Relaxed surfaces of PtNiSn (P63/mmc)

Miller indices refer to the conventional cell with roughly a = 4.3 Å, c = 5.5 Å. A slab's termination, or an adsorbate's site, needn't be the most stable one. Unless it was free, the lattice is the bulk crystal's, which may come from another functional.

A (11-20) slab (8 Ni, 8 Pt and 8 Sn atoms), relaxed in RPBE:
24
Lattice="5.6082 0 0 0 7.6996 0 0 0 20.9481" pbc="T T F"
Sn 1.402 2.444 6.927
Sn 4.206 5.255 6.927
Ni 4.206 2.576 7.207
Ni 1.402 5.123 7.207
Pt 0 0 7.363
Pt 2.804 0 7.363
Pt 0 3.85 9.312
Pt 2.804 3.85 9.312
Sn 4.206 1.245 9.393
Ni 1.402 1.391 9.374
Ni 4.206 6.309 9.374
Sn 1.402 6.455 9.393
Pt 0 0 11.636
Pt 2.804 0 11.636
Ni 4.206 2.459 11.574
Sn 1.402 2.605 11.555
Sn 4.206 5.095 11.555
Ni 1.402 5.24 11.574
Pt 0 3.85 13.585
Pt 2.804 3.85 13.585
Ni 1.402 1.274 13.741
Ni 4.206 6.426 13.741
Sn 4.206 1.406 14.021
Sn 1.402 6.294 14.021

A (11-20) slab with H added as an adsorbate (1 H, 8 Ni, 8 Pt and 8 Sn atoms), relaxed in RPBE with the first 12 atoms held:
25
Lattice="5.6082 0 0 0 7.6996 0 0 0 20.9481" pbc="T T F"
Sn 1.402 2.444 5.677
Sn 4.206 5.255 5.677
Ni 4.206 2.576 5.957
Ni 1.402 5.123 5.957
Pt 0 0 6.113
Pt 2.804 0 6.113
Sn 4.206 1.245 8.143
Ni 1.402 1.391 8.124
Pt 0 3.85 8.062
Pt 2.804 3.85 8.062
Ni 4.206 6.309 8.124
Sn 1.402 6.455 8.143
Pt 2.762 0.197 10.228
Sn 1.48 2.745 10.244
Ni 4.336 2.574 10.251
Sn 4.388 5.188 10.429
Pt 5.589 0.013 10.468
Ni 1.63 5.501 10.606
Pt 2.913 3.796 12.349
Pt 0.121 3.691 12.43
Ni 3.391 6.599 12.413
Ni 1.551 1.254 12.466
Sn 4.265 1.343 12.694
Sn 0.8 6.358 13.019
H 1.549 2.854 13.274

A (11-20) slab with H added as an adsorbate (1 H, 8 Ni, 8 Pt and 8 Sn atoms), relaxed in RPBE with the first 12 atoms held:
25
Lattice="5.6082 0 0 0 7.6996 0 0 0 20.9481" pbc="T T F"
Sn 1.402 2.444 5.677
Sn 4.206 5.255 5.677
Ni 4.206 2.576 5.957
Ni 1.402 5.123 5.957
Pt 0 0 6.113
Pt 2.804 0 6.113
Sn 4.206 1.245 8.143
Ni 1.402 1.391 8.124
Pt 0 3.85 8.062
Pt 2.804 3.85 8.062
Ni 4.206 6.309 8.124
Sn 1.402 6.455 8.143
Ni 4.272 2.511 10.303
Sn 1.395 2.591 10.328
Sn 4.176 5.113 10.327
Ni 1.294 5.192 10.304
Pt 2.798 7.698 10.314
Pt 5.601 0.006 10.454
Pt 2.789 3.847 12.322
Ni 1.464 1.257 12.514
Pt 5.592 3.863 12.516
Ni 4.149 6.443 12.517
Sn 4.209 1.402 12.733
Sn 1.4 6.303 12.733
H 5.564 3.873 14.099

A (11-20) slab (8 Ni, 8 Pt and 8 Sn atoms), relaxed in RPBE with the first 12 atoms held:
24
Lattice="5.6082 0 0 0 7.6996 0 0 0 20.9481" pbc="T T F"
Sn 1.402 2.444 5.677
Sn 4.206 5.255 5.677
Ni 4.206 2.576 5.957
Ni 1.402 5.123 5.957
Pt 0 0 6.113
Pt 2.804 0 6.113
Sn 4.206 1.245 8.143
Ni 1.402 1.391 8.124
Pt 0 3.85 8.062
Pt 2.804 3.85 8.062
Ni 4.206 6.309 8.124
Sn 1.402 6.455 8.143
Pt 2.777 0.148 10.215
Ni 4.352 2.505 10.293
Sn 1.515 2.692 10.268
Sn 4.404 5.141 10.383
Ni 1.649 5.438 10.539
Pt 5.591 7.666 10.492
Pt 2.928 3.834 12.318
Ni 1.585 1.191 12.439
Pt 0.166 3.735 12.352
Ni 3.524 6.598 12.396
Sn 4.303 1.405 12.765
Sn 0.92 6.314 12.968
